Relaxed surfaces of OsFeMn2 (P4/mmm)

Miller indices refer to the conventional cell with roughly a = 3.7 Å, c = 3.9 Å. A slab's termination, or an adsorbate's site, needn't be the most stable one. Unless it was free, the lattice is the bulk crystal's, which may come from another functional.

A (111) slab (5 Fe, 10 Mn and 5 Os atoms, net moment 14.8 μB), relaxed in r2SCAN:
20
Lattice="5.1952 0 0 -2.5689 4.7021 0 0 0 23.0407" pbc="T T F"
Mn -1.197 2.305 7.009
Mn 1.393 2.309 7.184
Fe 0.158 4.679 7.185
Os -2.45 4.648 7.36
Mn 3.88 0.955 9.337
Os -0.023 3.305 9.282
Mn 1.273 0.944 9.408
Fe 2.593 3.266 9.381
Fe -0.029 1.833 11.52
Os 2.569 1.833 11.52
Mn -1.313 4.184 11.52
Mn 1.284 4.184 11.52
Mn -1.33 2.721 13.633
Fe 2.544 0.399 13.66
Mn 1.258 2.711 13.704
Os -0.034 0.36 13.759
Os -0.176 3.719 15.681
Mn 3.745 1.356 15.857
Fe 2.411 3.688 15.855
Mn 1.14 1.36 16.032

A (101) slab (4 Fe, 8 Mn and 4 Os atoms, net moment 12.6 μB), relaxed in r2SCAN with the first 8 atoms held:
16
Lattice="3.6532 0 0 0 5.3859 0 0 0 23.7887" pbc="T T F"
Fe 1.827 1.586 9.878
Mn 1.827 4.279 9.878
Os 0 0.319 11.222
Mn 0 3.012 11.222
Mn 1.827 1.745 12.566
Fe 1.827 4.438 12.566
Mn 0 0.479 13.911
Os 0 3.172 13.911
Mn 1.827 1.505 7.119
Fe 1.827 4.147 7.359
Os 0 2.856 8.519
Mn 0 0.186 8.562
Fe 1.827 1.895 15.276
Mn 1.827 4.612 15.313
Os 0 0.647 16.402
Mn 0 3.307 16.621

A (110) slab (4 Fe, 8 Mn and 4 Os atoms, net moment 12.2 μB), relaxed in r2SCAN with the first 8 atoms held:
16
Lattice="3.9196 0 0 0 5.1952 0 0 0 23.471" pbc="T T F"
Fe 0 0.029 9.787
Os 0 2.626 9.787
Mn 1.96 1.342 11.086
Mn 1.96 3.94 11.086
Os 0 0.057 12.385
Fe 0 2.655 12.385
Mn 1.96 1.371 13.684
Mn 1.96 3.968 13.684
Fe 0 2.785 7.254
Os 0 0.13 7.43
Mn 1.96 1.396 8.38
Mn 1.96 3.987 8.521
Fe 0 0.058 15.029
Os 0 2.657 15.016
Mn 1.96 3.948 16.203
Mn 1.96 1.384 16.28

A (100) slab (3 Fe, 6 Mn and 3 Os atoms, net moment 8.8 μB), relaxed in r2SCAN with the first 4 atoms held:
12
Lattice="3.6532 0 0 0 3.9196 0 0 0 23.6146" pbc="T T F"
Os 0 0 10.884
Mn 1.827 1.96 10.884
Fe 1.827 0 12.731
Mn 0 1.96 12.731
Mn 1.827 1.96 6.969
Os 0 0 7.305
Fe 1.827 0 9.012
Mn 0 1.96 9.011
Mn 1.827 1.96 14.549
Os 0 0 14.611
Fe 1.827 0 16.246
Mn 0 1.96 16.422

A (212) slab (18 Fe, 36 Mn and 18 Os atoms, net moment 56.3 μB), relaxed in r2SCAN:
72
Lattice="5.3859 0 0 0.3192 15.5704 0 0 0 25.7329" pbc="T T F"
Mn 1.811 14.184 7.19
Fe 4.472 14.28 7.415
Mn 3.017 8.667 7.745
Mn 0.167 0.876 7.827
Os 2.814 0.805 7.994
Os 0.286 8.817 7.987
Mn 1.736 10.991 8.217
Mn 4.251 3.079 8.276
Fe 1.602 3.037 8.429
Fe 4.44 10.93 8.409
Mn 2.988 5.274 8.993
Os 3.17 13.04 9.14
Os 0.301 5.148 9.204
Mn 0.48 13.046 9.172
Mn 1.715 7.399 9.605
Fe 4.438 7.395 9.605
Fe 1.877 15.229 9.807
Mn 4.607 15.225 9.81
Os 3.185 9.654 10.216
Os 0.34 1.914 10.29
Mn 3.041 1.875 10.346
Mn 0.516 9.66 10.286
Mn 1.754 4.05 11.003
Fe 4.426 4.024 10.983
Fe 1.907 11.769 10.994
Mn 4.596 11.782 10.998
Os 3.173 6.228 11.538
Mn 0.472 6.235 11.591
Os 0.648 13.917 11.665
Mn 3.328 13.961 11.676
Mn 4.588 8.431 12.141
Fe 4.454 0.591 12.244
Fe 1.913 8.415 12.156
Mn 1.748 0.605 12.255
Mn 0.479 2.785 12.866
Os 3.172 2.785 12.866
Os 0.638 10.57 12.866
Mn 3.331 10.57 12.866
Fe 1.889 4.978 13.489
Mn 4.595 4.965 13.478
Mn 2.074 12.709 13.592
Fe 4.749 12.724 13.577
Os 0.629 7.223 14.068
Mn 3.334 7.179 14.057
Mn 0.805 14.905 14.142
Os 3.49 14.912 14.195
Fe 1.917 1.546 14.75
Mn 4.59 1.52 14.73
Mn 2.067 9.358 14.735
Fe 4.756 9.371 14.739
Os 0.617 3.656 15.443
Mn 3.302 3.694 15.387
Mn 0.761 11.48 15.447
Os 3.477 11.486 15.517
Mn 2.055 5.915 15.923
Fe 4.786 5.911 15.926
Fe 2.224 13.745 16.128
Mn 4.948 13.741 16.128
Os 0.657 0.422 16.529
Mn 0.796 8.094 16.561
Os 3.492 8.1 16.593
Mn 3.355 0.295 16.74
Fe 4.742 2.532 17.304
Fe 2.222 10.209 17.324
Mn 2.092 2.49 17.457
Mn 4.927 10.149 17.516
Os 3.529 4.764 17.739
Os 0.991 12.323 17.745
Mn 0.79 4.694 17.906
Mn 3.645 12.473 17.988
Fe 2.19 6.86 18.318
Mn 4.852 6.956 18.542
